Relaxed structures from a DFT study of the reaction O-H* + SiCl4 → O-SiCl3* + HCl (first ligand exchange) on hydroxylated monoclinic HfO2(-111), with 2.3 terminal OH and 2.3 bridging OH per nm²

They can include metastable forms and reference structures, such as a clean host or a free molecule. Learned potentials proposed many of the starting structures, and made any amorphous part.

A slab (Cl4H12Hf36O78Si), relaxed in r2SCAN+rVV10 with the first 45 atoms held:
131
Lattice="11.8704 0 0 -4.9449 11.0328 0 0 0 27.5" pbc="T T F"
H 5.751 0.775 6.004
H 0.148 4.439 6
H 6.411 8.122 6.001
O 6.536 0.742 6.556
O 0.933 4.409 6.553
O 7.196 8.091 6.554
H 7.313 2.317 6.789
H 1.708 5.995 6.787
H -3.897 9.674 6.787
O 7.827 3.063 7.194
O 2.221 6.74 7.193
O -3.384 10.418 7.194
O 10.59 0.437 7.717
O 4.985 4.115 7.717
O -0.62 7.793 7.717
O 4.18 0.523 7.891
O -1.425 4.201 7.891
O 4.84 7.878 7.891
O 1.743 1.992 8.309
Hf 9.5 2.307 8.263
O 8.008 5.67 8.308
Hf 3.895 5.984 8.263
O 2.403 9.348 8.307
Hf -1.71 9.662 8.263
Hf 6.26 0.164 8.485
O 8.253 0.694 8.528
Hf 3.756 2.563 8.468
Hf 0.655 3.841 8.484
O 2.648 4.372 8.528
Hf -1.849 6.241 8.467
Hf 6.92 7.519 8.484
O -2.957 8.05 8.527
Hf 4.416 9.918 8.467
Hf 0.508 0.409 8.787
Hf 6.774 4.087 8.787
Hf 1.168 7.764 8.787
O 5.817 2.115 9.188
O 0.213 5.793 9.187
O 6.478 9.47 9.187
O -0.555 2.245 9.378
O 5.71 5.923 9.378
O 0.105 9.6 9.378
O 8.502 3.201 9.728
O 2.897 6.879 9.728
O -2.708 10.556 9.728
O 3.703 2.771 10.432
O -1.902 6.45 10.432
O 4.361 10.127 10.439
O 6.62 0.141 10.797
O 1.011 3.829 10.779
O 7.272 7.524 10.799
O 0.208 0.296 10.946
O 6.467 3.978 10.942
O 0.862 7.655 10.938
Hf 5.499 1.979 11.296
Hf -0.11 5.652 11.293
Hf 6.132 9.343 11.31
Hf -0.267 2.281 11.543
Hf 0.391 9.632 11.549
O 4.227 0.414 11.598
O -1.385 4.092 11.589
Hf 5.993 5.968 11.562
O 4.876 7.766 11.597
O 9.635 1.672 11.692
Hf 8.512 3.489 11.745
O 4.027 5.36 11.69
O -1.596 9.039 11.671
Hf -2.689 10.866 11.741
Hf 2.905 7.169 11.76
Hf 8.375 0.106 12.011
Hf 2.758 3.801 11.98
Hf -2.843 7.468 11.973
O 1.778 1.804 12.342
O 8.031 5.477 12.327
O 2.417 9.142 12.367
O 7.242 1.945 12.503
O 1.628 5.628 12.499
O -3.976 9.314 12.544
O 4.545 2.996 12.844
O -1.059 6.676 12.849
O 5.196 10.303 12.889
O -0.255 2.6 13.556
O 6.003 6.285 13.602
O 0.338 9.868 13.588
O 8.814 3.535 13.895
O 3.208 7.176 13.936
O -2.368 10.889 13.893
O 2.437 3.675 14.079
O -3.175 7.35 14.075
O 3.071 11.013 14.099
Hf 1.478 1.708 14.49
Hf 7.754 5.344 14.464
Hf 2.12 9.026 14.506
O 5.586 1.381 14.743
Hf -3.63 9.328 14.688
O 0.25 0.121 14.823
Hf 7.592 1.926 14.795
Hf 4.496 3.213 14.807
O -0.008 5.087 14.751
Hf 1.99 5.607 14.818
Hf -1.116 6.885 14.814
O 6.509 3.751 14.939
O 6.304 8.759 14.934
Hf 5.136 10.585 14.905
Hf -1.255 3.48 15.029
O 0.886 7.455 15.011
Hf 5.005 7.145 15.13
Hf -0.598 10.835 15.057
O 9.66 1.602 15.355
O 4.068 5.239 15.43
O -1.662 8.926 15.48
O 3.895 8.995 15.513
O 3.259 1.665 15.57
O -2.342 5.337 15.557
O 6.745 6.265 16.031
O 0.42 2.707 16.079
O 1.067 10.061 16.101
H 0.932 3.442 16.509
H 1.589 10.804 16.507
O 7.316 1.329 16.716
O 1.701 5.013 16.736
H 7.069 6.273 16.945
O -3.805 9.283 16.996
H -2.95 8.851 17.181
H 8.085 1.267 17.29
H 2.471 4.984 17.31
Cl 5.755 10.719 17.53
Cl 5.154 7.761 18.048
Si 6.94 8.925 18.221
Cl 8.107 7.12 18.707
Cl 7.218 9.783 20.054

A slab (Cl4H12Hf36O78Si), relaxed in r2SCAN+rVV10 with the first 45 atoms held:
131
Lattice="11.8704 0 0 -4.9449 11.0328 0 0 0 27.5" pbc="T T F"
H 5.751 0.775 6.004
H 0.148 4.439 6
H 6.411 8.122 6.001
O 6.536 0.742 6.556
O 0.933 4.409 6.553
O 7.196 8.091 6.554
H 7.313 2.317 6.789
H 1.708 5.995 6.787
H -3.897 9.674 6.787
O 7.827 3.063 7.194
O 2.221 6.74 7.193
O -3.384 10.418 7.194
O 10.59 0.437 7.717
O 4.985 4.115 7.717
O -0.62 7.793 7.717
O 4.18 0.523 7.891
O -1.425 4.201 7.891
O 4.84 7.878 7.891
O 1.743 1.992 8.309
Hf 9.5 2.307 8.263
O 8.008 5.67 8.308
Hf 3.895 5.984 8.263
O 2.403 9.348 8.307
Hf -1.71 9.662 8.263
Hf 6.26 0.164 8.485
O 8.253 0.694 8.528
Hf 3.756 2.563 8.468
Hf 0.655 3.841 8.484
O 2.648 4.372 8.528
Hf -1.849 6.241 8.467
Hf 6.92 7.519 8.484
O -2.957 8.05 8.527
Hf 4.416 9.918 8.467
Hf 0.508 0.409 8.787
Hf 6.774 4.087 8.787
Hf 1.168 7.764 8.787
O 5.817 2.115 9.188
O 0.213 5.793 9.187
O 6.478 9.47 9.187
O -0.555 2.245 9.378
O 5.71 5.923 9.378
O 0.105 9.6 9.378
O 8.502 3.201 9.728
O 2.897 6.879 9.728
O -2.708 10.556 9.728
O 3.688 2.732 10.431
O -1.908 6.453 10.445
O 4.353 10.11 10.427
O 6.593 0.137 10.783
O 1.009 3.805 10.791
O 7.288 7.502 10.806
O 0.211 0.293 10.934
O 6.485 3.993 10.939
O 0.864 7.66 10.941
Hf 5.489 1.97 11.29
Hf -0.123 5.658 11.311
Hf 6.153 9.329 11.296
Hf -0.268 2.263 11.537
Hf 6.003 5.966 11.539
O 9.622 1.686 11.646
O -1.379 4.084 11.61
O 4.018 5.366 11.647
O 4.883 7.772 11.611
Hf 0.385 9.626 11.595
O 4.231 0.405 11.69
Hf 8.515 3.5 11.747
Hf 2.899 7.177 11.741
O -1.584 9.023 11.659
Hf -2.689 10.82 11.754
Hf 8.356 0.131 11.955
Hf 2.761 3.807 11.959
Hf -2.815 7.463 12.034
O 1.791 1.737 12.388
O 8.06 5.491 12.394
O 2.409 9.161 12.359
O 7.229 1.947 12.474
O 1.635 5.635 12.485
O -3.966 9.309 12.51
O 4.572 3.047 12.81
O 5.196 10.392 12.811
O -1.042 6.652 12.884
O -0.277 2.523 13.556
O 5.985 6.203 13.566
O 0.284 9.776 13.66
O 8.791 3.463 13.885
O 3.211 7.188 13.892
O 2.422 3.678 14.023
O -2.378 10.741 14.081
O 3.079 11.025 14.051
O -3.054 7.425 14.192
Hf 1.463 1.67 14.506
Hf 7.72 5.336 14.506
Hf 2.105 9.015 14.488
O 6.203 8.745 14.57
O 5.591 1.421 14.697
O 0.006 5.016 14.745
Hf 7.596 1.925 14.793
Hf 4.494 3.269 14.761
Hf 2.003 5.581 14.794
Hf -3.772 9.296 14.822
Hf 5.094 10.577 14.774
O 0.178 0.112 14.945
Hf -1.062 6.768 14.925
Hf -1.269 3.414 15.024
O 6.518 3.778 14.995
Hf 4.983 7.149 15.013
O 0.944 7.397 15.006
Hf -0.556 10.945 15.159
O 9.65 1.549 15.402
O 4.074 5.262 15.382
O 3.269 1.772 15.463
O 9.5 5.217 15.492
O 3.931 9.008 15.551
O -1.282 8.76 16.025
O 1.221 10.138 16
O 0.421 2.677 16.075
O 6.681 6.409 16.069
H 0.951 3.427 16.477
H 7.167 7.144 16.514
H 1.706 10.826 16.52
O 7.3 1.409 16.728
O 1.77 4.86 16.676
O 7.758 8.81 16.703
H 8.044 1.424 17.335
H 2.523 4.841 17.271
Cl -0.8 6.482 17.572
H -3.715 8.949 17.571
Cl -1.206 11.002 17.645
Si -0.94 8.68 17.656
Cl 0.884 8.84 18.609
Cl -2.379 8.6 19.178

A slab (Cl4H12Hf36O78Si), relaxed in r2SCAN+rVV10 with the first 45 atoms held:
131
Lattice="11.8704 0 0 -4.9449 11.0328 0 0 0 27.5" pbc="T T F"
H 5.751 0.775 6.004
H 0.148 4.439 6
H 6.411 8.122 6.001
O 6.536 0.742 6.556
O 0.933 4.409 6.553
O 7.196 8.091 6.554
H 7.313 2.317 6.789
H 1.708 5.995 6.787
H -3.897 9.674 6.787
O 7.827 3.063 7.194
O 2.221 6.74 7.193
O -3.384 10.418 7.194
O 10.59 0.437 7.717
O 4.985 4.115 7.717
O -0.62 7.793 7.717
O 4.18 0.523 7.891
O -1.425 4.201 7.891
O 4.84 7.878 7.891
O 1.743 1.992 8.309
Hf 9.5 2.307 8.263
O 8.008 5.67 8.308
Hf 3.895 5.984 8.263
O 2.403 9.348 8.307
Hf -1.71 9.662 8.263
Hf 6.26 0.164 8.485
O 8.253 0.694 8.528
Hf 3.756 2.563 8.468
Hf 0.655 3.841 8.484
O 2.648 4.372 8.528
Hf -1.849 6.241 8.467
Hf 6.92 7.519 8.484
O -2.957 8.05 8.527
Hf 4.416 9.918 8.467
Hf 0.508 0.409 8.787
Hf 6.774 4.087 8.787
Hf 1.168 7.764 8.787
O 5.817 2.115 9.188
O 0.213 5.793 9.187
O 6.478 9.47 9.187
O -0.555 2.245 9.378
O 5.71 5.923 9.378
O 0.105 9.6 9.378
O 8.502 3.201 9.728
O 2.897 6.879 9.728
O -2.708 10.556 9.728
O 3.687 2.731 10.43
O -1.907 6.456 10.444
O 4.353 10.114 10.427
O 6.594 0.136 10.784
O 1.008 3.805 10.789
O 7.289 7.503 10.806
O 0.21 0.293 10.935
O 6.486 3.994 10.94
O 0.863 7.66 10.941
Hf 5.492 1.968 11.288
Hf -0.123 5.658 11.31
Hf 6.152 9.33 11.295
Hf -0.269 2.264 11.538
Hf 6.004 5.967 11.54
O -1.381 4.085 11.606
O 4.019 5.363 11.647
O 4.884 7.771 11.608
Hf 0.386 9.626 11.596
O 4.233 0.404 11.691
O 9.621 1.688 11.652
Hf 8.513 3.5 11.75
Hf 2.9 7.173 11.738
O -1.581 9.024 11.662
Hf -2.687 10.82 11.754
Hf 8.355 0.133 11.961
Hf 2.759 3.806 11.955
Hf -2.814 7.464 12.034
O 1.792 1.737 12.387
O 8.061 5.494 12.394
O 2.413 9.158 12.353
O 7.227 1.948 12.477
O 1.634 5.634 12.483
O -3.966 9.309 12.509
O 4.569 3.041 12.805
O 5.194 10.387 12.812
O -1.04 6.651 12.884
O -0.268 2.543 13.553
O 5.986 6.204 13.567
O 0.295 9.78 13.667
O 8.784 3.474 13.891
O 3.214 7.183 13.888
O 2.423 3.681 14.021
O -2.371 10.741 14.082
O 3.071 11.018 14.058
O -3.043 7.431 14.194
Hf 1.461 1.673 14.504
Hf 7.722 5.335 14.507
Hf 2.12 9.006 14.475
O 6.207 8.74 14.577
O 5.591 1.428 14.719
O 0.004 5.019 14.748
Hf 7.604 1.929 14.812
Hf 4.489 3.271 14.751
Hf 2.001 5.58 14.795
Hf -3.773 9.299 14.816
Hf 5.093 10.574 14.775
O 0.182 0.111 14.938
Hf -1.058 6.769 14.923
Hf -1.274 3.41 15.03
O 6.508 3.784 14.986
Hf 4.985 7.145 15.017
O 0.945 7.397 15.007
Hf -0.553 10.946 15.163
O 9.668 1.531 15.341
O 4.071 5.261 15.387
O 3.264 1.771 15.462
O 9.504 5.222 15.493
O 3.932 8.996 15.552
O -1.248 8.803 16.04
O 1.255 10.137 15.993
O 0.42 2.676 16.075
O 6.683 6.408 16.075
H 0.947 3.426 16.481
H 7.174 7.141 16.517
H 1.77 10.703 16.593
O 1.762 4.87 16.68
O 7.792 8.803 16.701
O 7.445 1.615 16.778
H 6.699 1.851 17.333
H 2.515 4.856 17.276
Cl -0.841 6.501 17.584
H -3.683 8.952 17.567
Cl 3.885 0.036 17.672
Si -0.892 8.689 17.661
Cl 0.948 8.799 18.589
Cl -2.324 8.7 19.185

A slab (Cl4H12Hf36O78Si), relaxed in r2SCAN+rVV10 with the first 45 atoms held:
131
Lattice="11.8704 0 0 -4.9449 11.0328 0 0 0 27.5" pbc="T T F"
H 5.751 0.775 6.004
H 0.148 4.439 6
H 6.411 8.122 6.001
O 6.536 0.742 6.556
O 0.933 4.409 6.553
O 7.196 8.091 6.554
H 7.313 2.317 6.789
H 1.708 5.995 6.787
H -3.897 9.674 6.787
O 7.827 3.063 7.194
O 2.221 6.74 7.193
O -3.384 10.418 7.194
O 10.59 0.437 7.717
O 4.985 4.115 7.717
O -0.62 7.793 7.717
O 4.18 0.523 7.891
O -1.425 4.201 7.891
O 4.84 7.878 7.891
O 1.743 1.992 8.309
Hf 9.5 2.307 8.263
O 8.008 5.67 8.308
Hf 3.895 5.984 8.263
O 2.403 9.348 8.307
Hf -1.71 9.662 8.263
Hf 6.26 0.164 8.485
O 8.253 0.694 8.528
Hf 3.756 2.563 8.468
Hf 0.655 3.841 8.484
O 2.648 4.372 8.528
Hf -1.849 6.241 8.467
Hf 6.92 7.519 8.484
O -2.957 8.05 8.527
Hf 4.416 9.918 8.467
Hf 0.508 0.409 8.787
Hf 6.774 4.087 8.787
Hf 1.168 7.764 8.787
O 5.817 2.116 9.188
O 0.213 5.793 9.187
O 6.478 9.47 9.187
O -0.556 2.245 9.378
O 5.71 5.923 9.378
O 0.104 9.6 9.378
O 8.502 3.201 9.728
O 2.897 6.879 9.728
O -2.708 10.556 9.728
O 3.699 2.769 10.438
O -1.906 6.444 10.434
O 4.359 10.122 10.434
O 6.611 0.151 10.787
O 1.01 3.825 10.79
O 7.274 7.503 10.786
O 0.205 0.299 10.938
O 6.471 3.977 10.94
O 0.864 7.655 10.939
Hf 5.488 1.979 11.302
Hf -0.114 5.654 11.296
Hf 6.152 9.332 11.295
Hf -0.268 2.277 11.543
Hf 5.999 5.954 11.546
O 4.223 0.412 11.614
O -1.382 4.091 11.616
O 4.886 7.768 11.616
Hf 0.391 9.634 11.553
O 9.623 1.683 11.674
O 4.023 5.358 11.68
Hf 2.907 7.173 11.749
O -1.584 9.035 11.678
Hf 8.51 3.494 11.752
Hf -2.697 10.847 11.753
Hf 8.359 0.12 11.983
Hf 2.761 3.794 11.993
Hf -2.85 7.473 11.986
O 2.428 9.152 12.347
O 1.77 1.79 12.358
O 8.038 5.471 12.357
O 7.232 1.95 12.511
O 1.633 5.629 12.503
O -3.973 9.306 12.504
O -1.055 6.683 12.846
O 5.212 10.363 12.844
O 4.55 2.997 12.864
O -0.284 2.535 13.571
O 5.994 6.218 13.576
O 0.376 9.901 13.586
O 8.799 3.523 13.922
O 3.201 7.205 13.913
O -2.398 10.87 13.929
O 2.421 3.661 14.087
O -3.177 7.337 14.086
O 3.088 11.016 14.079
Hf 1.465 1.678 14.504
Hf 7.735 5.357 14.512
Hf 2.136 9.035 14.498
O -0.011 5.069 14.74
O 6.262 8.748 14.739
O 5.59 1.393 14.795
Hf 7.587 1.923 14.81
Hf 4.484 3.214 14.839
Hf 1.985 5.609 14.796
Hf -1.11 6.886 14.81
Hf -3.616 9.28 14.808
Hf 5.157 10.566 14.806
O 0.243 0.094 15.006
Hf -1.263 3.468 15.03
O 6.51 3.773 15.007
Hf 5.007 7.15 15.03
O 0.903 7.448 14.992
Hf -0.601 10.816 15.074
O 9.666 1.568 15.405
O 4.056 5.26 15.391
O -1.541 8.913 15.423
O 3.236 1.665 15.565
O -2.344 5.34 15.575
O 3.931 9.018 15.565
O 0.411 2.718 16.092
O 6.678 6.388 16.104
O 1.128 10.039 16.077
H 0.93 3.473 16.479
H 7.194 7.137 16.506
H 1.636 10.783 16.494
O 7.343 1.311 16.743
O 1.702 5.016 16.726
O 7.964 8.7 16.739
H 8.161 1.261 17.245
H 2.496 4.965 17.265
H -3.115 8.66 17.281
Cl 4.908 3.278 17.859
Cl -0.803 11.029 18.156
Si 3.865 1.874 18.906
Cl 1.909 2.316 18.92
Cl 4.601 1.871 20.787

A slab (Cl3H11Hf36O78Si), relaxed in r2SCAN+rVV10 with the first 45 atoms held:
129
Lattice="11.8704 0 0 -4.9449 11.0328 0 0 0 27.5" pbc="T T F"
H 5.751 0.775 6.004
H 0.148 4.439 6
H 6.411 8.122 6.001
O 6.536 0.742 6.556
O 0.933 4.409 6.553
O 7.196 8.091 6.554
H 7.313 2.317 6.789
H 1.708 5.995 6.787
H -3.897 9.674 6.787
O 7.827 3.063 7.194
O 2.221 6.74 7.193
O -3.384 10.418 7.194
O 10.59 0.437 7.717
O 4.985 4.115 7.717
O -0.62 7.793 7.717
O 4.18 0.523 7.891
O -1.425 4.201 7.891
O 4.84 7.878 7.891
O 1.743 1.992 8.309
Hf 9.5 2.307 8.263
O 8.008 5.67 8.308
Hf 3.895 5.984 8.263
O 2.403 9.348 8.307
Hf -1.71 9.662 8.263
Hf 6.26 0.164 8.485
O 8.253 0.694 8.528
Hf 3.756 2.563 8.468
Hf 0.655 3.841 8.484
O 2.648 4.372 8.528
Hf -1.849 6.241 8.467
Hf 6.92 7.519 8.484
O -2.957 8.05 8.527
Hf 4.416 9.918 8.467
Hf 0.508 0.409 8.787
Hf 6.774 4.087 8.787
Hf 1.168 7.764 8.787
O 5.817 2.115 9.188
O 0.213 5.793 9.187
O 6.478 9.47 9.187
O -0.555 2.245 9.378
O 5.71 5.923 9.378
O 0.105 9.6 9.378
O 8.502 3.201 9.728
O 2.897 6.879 9.728
O -2.708 10.556 9.728
O 3.695 2.755 10.431
O -1.909 6.443 10.436
O 4.359 10.12 10.434
O 6.605 0.141 10.79
O 1.008 3.817 10.786
O 7.281 7.506 10.796
O 0.208 0.294 10.941
O 6.475 3.983 10.938
O 0.864 7.662 10.941
Hf 5.493 1.975 11.291
Hf -0.117 5.656 11.301
Hf 6.151 9.332 11.294
Hf -0.267 2.272 11.541
Hf 5.999 5.962 11.543
O 4.226 0.411 11.638
O -1.38 4.084 11.611
O 4.883 7.773 11.607
Hf 0.385 9.632 11.585
O 9.627 1.675 11.667
Hf 8.513 3.49 11.75
O 4.022 5.367 11.669
Hf 2.901 7.18 11.748
O -1.59 9.031 11.677
Hf -2.69 10.843 11.755
Hf 8.358 0.121 11.979
Hf 2.758 3.806 11.968
Hf -2.829 7.458 12.002
O 1.78 1.778 12.363
O 8.041 5.472 12.367
O 2.414 9.16 12.362
O 7.231 1.945 12.49
O 1.634 5.637 12.487
O -3.975 9.305 12.521
O 4.56 3.025 12.827
O 5.206 10.352 12.849
O -1.051 6.657 12.855
O -0.279 2.527 13.567
O 5.995 6.243 13.575
O 0.315 9.847 13.637
O 8.8 3.483 13.899
O 3.215 7.199 13.908
O 2.423 3.688 14.046
O -2.377 10.843 13.975
O -3.121 7.358 14.118
O 3.085 11.025 14.076
Hf 1.472 1.689 14.502
Hf 7.735 5.345 14.498
Hf 2.11 9.035 14.502
O 5.598 1.415 14.744
O -0.003 5.043 14.743
Hf 7.596 1.926 14.811
Hf 4.497 3.26 14.781
Hf 1.996 5.604 14.795
O 6.255 8.76 14.766
Hf -3.671 9.3 14.763
Hf 5.13 10.573 14.812
Hf -1.083 6.802 14.866
O 0.231 0.102 14.986
Hf -1.266 3.432 15.037
O 6.516 3.782 14.985
Hf 4.997 7.151 15.04
O 0.911 7.429 14.952
Hf -0.581 10.919 15.142
O 9.667 1.557 15.414
O 4.068 5.263 15.399
O 3.268 1.759 15.502
O 9.512 5.254 15.524
O 3.923 9.014 15.56
O -1.565 8.917 15.651
O 0.429 2.704 16.084
O 6.691 6.381 16.092
O 1.159 10.075 16.066
H 0.941 3.454 16.493
H 1.654 10.782 16.546
H 7.21 7.069 16.559
O 7.31 1.387 16.74
O 1.712 4.988 16.706
O -3.709 8.704 16.726
H 8.063 1.392 17.337
H 2.465 4.968 17.302
Si -2.201 8.78 17.333
Cl -0.919 7.046 17.555
Cl -1.392 10.789 17.662
Cl -2.732 8.664 19.383

A slab (Cl3H11Hf36O78Si), relaxed in r2SCAN+rVV10 with the first 45 atoms held:
129
Lattice="11.8704 0 0 -4.9449 11.0328 0 0 0 27.5" pbc="T T F"
H 5.751 0.775 6.004
H 0.148 4.439 6
H 6.411 8.122 6.001
O 6.536 0.742 6.556
O 0.933 4.409 6.553
O 7.196 8.091 6.554
H 7.313 2.317 6.789
H 1.708 5.995 6.787
H -3.897 9.674 6.787
O 7.827 3.063 7.194
O 2.221 6.74 7.193
O -3.384 10.418 7.194
O 10.59 0.437 7.717
O 4.985 4.115 7.717
O -0.62 7.793 7.717
O 4.18 0.523 7.891
O -1.425 4.201 7.891
O 4.84 7.878 7.891
O 1.743 1.992 8.309
Hf 9.5 2.307 8.263
O 8.008 5.67 8.308
Hf 3.895 5.984 8.263
O 2.403 9.348 8.307
Hf -1.71 9.662 8.263
Hf 6.26 0.164 8.485
O 8.253 0.694 8.528
Hf 3.756 2.563 8.468
Hf 0.655 3.841 8.484
O 2.648 4.372 8.528
Hf -1.849 6.241 8.467
Hf 6.92 7.519 8.484
O -2.957 8.05 8.527
Hf 4.416 9.918 8.467
Hf 0.508 0.409 8.787
Hf 6.774 4.087 8.787
Hf 1.168 7.764 8.787
O 5.817 2.115 9.188
O 0.213 5.793 9.187
O 6.478 9.47 9.187
O -0.555 2.245 9.378
O 5.71 5.923 9.378
O 0.105 9.6 9.378
O 8.502 3.201 9.728
O 2.897 6.879 9.728
O -2.708 10.556 9.728
O 3.695 2.761 10.432
O -1.908 6.443 10.435
O 4.36 10.123 10.433
O 6.605 0.142 10.789
O 1.011 3.815 10.788
O 7.282 7.507 10.795
O 0.21 0.294 10.941
O 6.474 3.984 10.939
O 0.864 7.662 10.941
Hf 5.491 1.977 11.291
Hf -0.114 5.654 11.299
Hf 6.15 9.332 11.293
Hf -0.266 2.271 11.541
Hf 5.998 5.963 11.544
O 4.225 0.411 11.636
O -1.378 4.082 11.61
O 4.881 7.774 11.6
Hf 0.386 9.633 11.584
O 9.628 1.675 11.668
Hf 8.514 3.489 11.749
O 4.024 5.368 11.678
Hf 2.9 7.181 11.749
O -1.589 9.028 11.677
Hf -2.688 10.84 11.753
Hf 8.358 0.122 11.978
Hf 2.757 3.809 11.978
Hf -2.831 7.457 12
O 1.784 1.775 12.364
O 8.044 5.47 12.366
O 2.413 9.164 12.36
O 7.231 1.946 12.489
O 1.633 5.638 12.487
O -3.976 9.305 12.52
O 4.554 3.019 12.83
O 5.206 10.352 12.849
O -1.052 6.65 12.852
O -0.273 2.527 13.57
O 6.013 6.269 13.569
O 0.316 9.849 13.637
O 8.809 3.482 13.896
O 3.213 7.213 13.911
O -2.374 10.836 13.974
O 2.408 3.682 14.064
O -3.115 7.363 14.118
O 3.089 11.027 14.077
Hf 1.483 1.682 14.494
Hf 7.735 5.346 14.495
Hf 2.114 9.037 14.502
O 5.607 1.408 14.747
Hf 7.601 1.926 14.813
Hf 4.5 3.256 14.784
O -0.001 5.044 14.765
Hf 2.012 5.614 14.811
O 6.256 8.762 14.767
Hf -3.674 9.3 14.762
Hf 5.132 10.574 14.812
Hf -1.081 6.803 14.857
O 0.905 7.434 14.94
O 0.233 0.104 14.984
Hf -1.266 3.435 15.03
O 6.524 3.779 14.974
Hf 4.998 7.149 15.043
Hf -0.574 10.918 15.143
O 4.097 5.245 15.321
O 9.675 1.561 15.418
O 3.27 1.748 15.501
O 9.51 5.254 15.52
O 3.927 9.019 15.56
O -1.559 8.912 15.668
O 0.443 2.702 16.095
O 6.692 6.378 16.091
O 1.16 10.071 16.071
H 0.982 3.396 16.525
H 1.658 10.779 16.549
H 7.208 7.059 16.568
O 7.317 1.383 16.74
O -3.713 8.721 16.731
O 1.861 5.223 16.763
H 8.068 1.391 17.339
H 1.165 5.564 17.331
Si -2.206 8.799 17.333
Cl -0.94 7.017 17.563
Cl -1.387 10.795 17.669
Cl -2.718 8.66 19.383

A slab (Cl3H11Hf36O78Si), relaxed in r2SCAN+rVV10 with the first 45 atoms held:
129
Lattice="11.8704 0 0 -4.9449 11.0328 0 0 0 27.5" pbc="T T F"
H 5.751 0.775 6.004
H 0.148 4.439 6
H 6.411 8.122 6.001
O 6.536 0.742 6.556
O 0.933 4.409 6.553
O 7.196 8.091 6.554
H 7.313 2.317 6.789
H 1.708 5.995 6.787
H -3.897 9.674 6.787
O 7.827 3.063 7.194
O 2.221 6.74 7.193
O -3.384 10.418 7.194
O 10.59 0.437 7.717
O 4.985 4.115 7.717
O -0.62 7.793 7.717
O 4.18 0.523 7.891
O -1.425 4.201 7.891
O 4.84 7.878 7.891
O 1.743 1.992 8.309
Hf 9.5 2.307 8.263
O 8.008 5.67 8.308
Hf 3.895 5.984 8.263
O 2.403 9.348 8.307
Hf -1.71 9.662 8.263
Hf 6.26 0.164 8.485
O 8.253 0.694 8.528
Hf 3.756 2.563 8.468
Hf 0.655 3.841 8.484
O 2.648 4.372 8.528
Hf -1.849 6.241 8.467
Hf 6.92 7.519 8.484
O -2.957 8.05 8.527
Hf 4.416 9.918 8.467
Hf 0.508 0.409 8.787
Hf 6.774 4.087 8.787
Hf 1.168 7.764 8.787
O 5.817 2.115 9.188
O 0.213 5.793 9.187
O 6.478 9.47 9.187
O -0.555 2.245 9.378
O 5.71 5.923 9.378
O 0.105 9.6 9.378
O 8.502 3.201 9.728
O 2.897 6.879 9.728
O -2.708 10.556 9.728
O 3.699 2.77 10.432
O -1.907 6.447 10.436
O 4.364 10.121 10.437
O 6.614 0.145 10.787
O 1.005 3.829 10.784
O 7.28 7.512 10.797
O 0.208 0.294 10.943
O 6.469 3.977 10.937
O 0.862 7.658 10.942
Hf 5.492 1.978 11.294
Hf -0.117 5.656 11.301
Hf 6.151 9.333 11.296
Hf -0.267 2.278 11.545
Hf 5.998 5.956 11.545
O 4.22 0.416 11.6
O -1.382 4.086 11.615
O 4.886 7.77 11.612
Hf 0.39 9.636 11.563
O 9.628 1.672 11.675
O 4.023 5.364 11.677
O -1.59 9.038 11.694
Hf -2.691 10.861 11.749
Hf 8.511 3.485 11.751
Hf 2.904 7.175 11.751
Hf 8.359 0.115 11.989
Hf 2.754 3.803 11.979
Hf -2.839 7.46 11.998
O 1.769 1.804 12.347
O 8.033 5.462 12.352
O 2.431 9.151 12.353
O 7.233 1.944 12.5
O 1.63 5.634 12.498
O -3.97 9.309 12.537
O 4.55 3.008 12.84
O -1.067 6.663 12.86
O 5.218 10.346 12.86
O -0.281 2.532 13.576
O 5.988 6.227 13.576
O 0.394 9.935 13.585
O 8.8 3.499 13.912
O 3.205 7.202 13.917
O -2.404 10.916 13.922
O 2.422 3.677 14.07
O -3.203 7.314 14.1
O 3.095 11.019 14.084
Hf 1.473 1.699 14.508
Hf 7.739 5.339 14.498
Hf 2.123 9.042 14.505
Hf -3.603 9.297 14.736
O 5.595 1.4 14.758
Hf 7.589 1.919 14.813
Hf 4.495 3.23 14.801
O -0.008 5.061 14.757
Hf 1.98 5.611 14.806
Hf -1.116 6.873 14.842
O 6.281 8.749 14.815
Hf 5.16 10.567 14.822
O 0.259 0.09 15.014
Hf -1.263 3.458 15.041
O 6.508 3.77 14.999
Hf 5.001 7.145 15.035
O 0.901 7.45 14.977
Hf -0.602 10.85 15.086
O -1.543 8.92 15.258
O 9.671 1.559 15.418
O 4.06 5.256 15.409
O 3.264 1.714 15.549
O -2.359 5.295 15.555
O 3.926 9.018 15.564
O 0.421 2.713 16.102
O 6.674 6.355 16.11
O 1.105 10.058 16.088
H 0.932 3.463 16.506
H 7.197 7.056 16.538
H 1.61 10.793 16.521
O 7.311 1.341 16.742
O 1.7 5.028 16.734
O -3.706 8.729 16.779
H 8.094 1.314 17.297
H 2.483 4.993 17.289
Cl -1.152 7.297 17.801
Cl -1.58 10.642 17.832
Si -2.572 8.806 17.872
Cl -3.341 8.694 19.747
